Relaxed structures from a DFT study of gaseous InH(OMe)2; name: hydridodimethoxoindium

They can include metastable forms and fragments. An ion may have rearranged or come apart. Learned potentials proposed many of the starting structures.

The neutral form of InH(OMe)2 (2 C, 7 H, 1 In and 2 O atoms, singlet), relaxed in ωB97X-D3(BJ):
12
pbc="F F F"
In -0.925 -0.267 0.921
H -1.44 -0.552 2.502
C -1.473 -0.038 -1.973
O -2.037 -0.29 -0.698
H -0.396 0.16 -1.935
H -1.639 -0.903 -2.626
H -1.964 0.829 -2.428
C 2.003 0.211 1.281
O 0.925 0.169 0.374
H 1.69 0.195 2.336
H 2.582 1.129 1.124
H 2.674 -0.642 1.122

The cation of InH(OMe)2 (2 C, 7 H, 1 In and 2 O atoms, charge +1, doublet), relaxed in ωB97X-D3(BJ):
12
pbc="F F F"
In -1.518 -0.368 0.961
H -1.679 -0.566 2.593
C -1.347 0.064 -1.909
O -2.146 -0.294 -0.868
H 0.553 0.108 -0.642
H -1.212 -0.692 -2.677
H -1.324 1.121 -2.165
C 1.814 0.133 0.972
O 0.513 0.018 0.328
H 1.648 0.017 2.041
H 2.229 1.118 0.761
H 2.466 -0.658 0.604

The anion of InH(OMe)2 (2 C, 7 H, 1 In and 2 O atoms, charge -1, doublet), relaxed in ωB97X-D3(BJ):
12
pbc="F F F"
In -1.042 -0.821 1.303
H -2.216 -0.336 2.552
C -1.08 0.006 -1.583
O -1.91 -0.385 -0.542
H -0.45 0.876 -1.328
H -0.39 -0.795 -1.914
H -1.679 0.289 -2.468
C 1.772 0.222 0.782
O 0.566 0.511 1.398
H 2.226 -0.725 1.132
H 2.509 1.019 0.986
H 1.693 0.139 -0.318
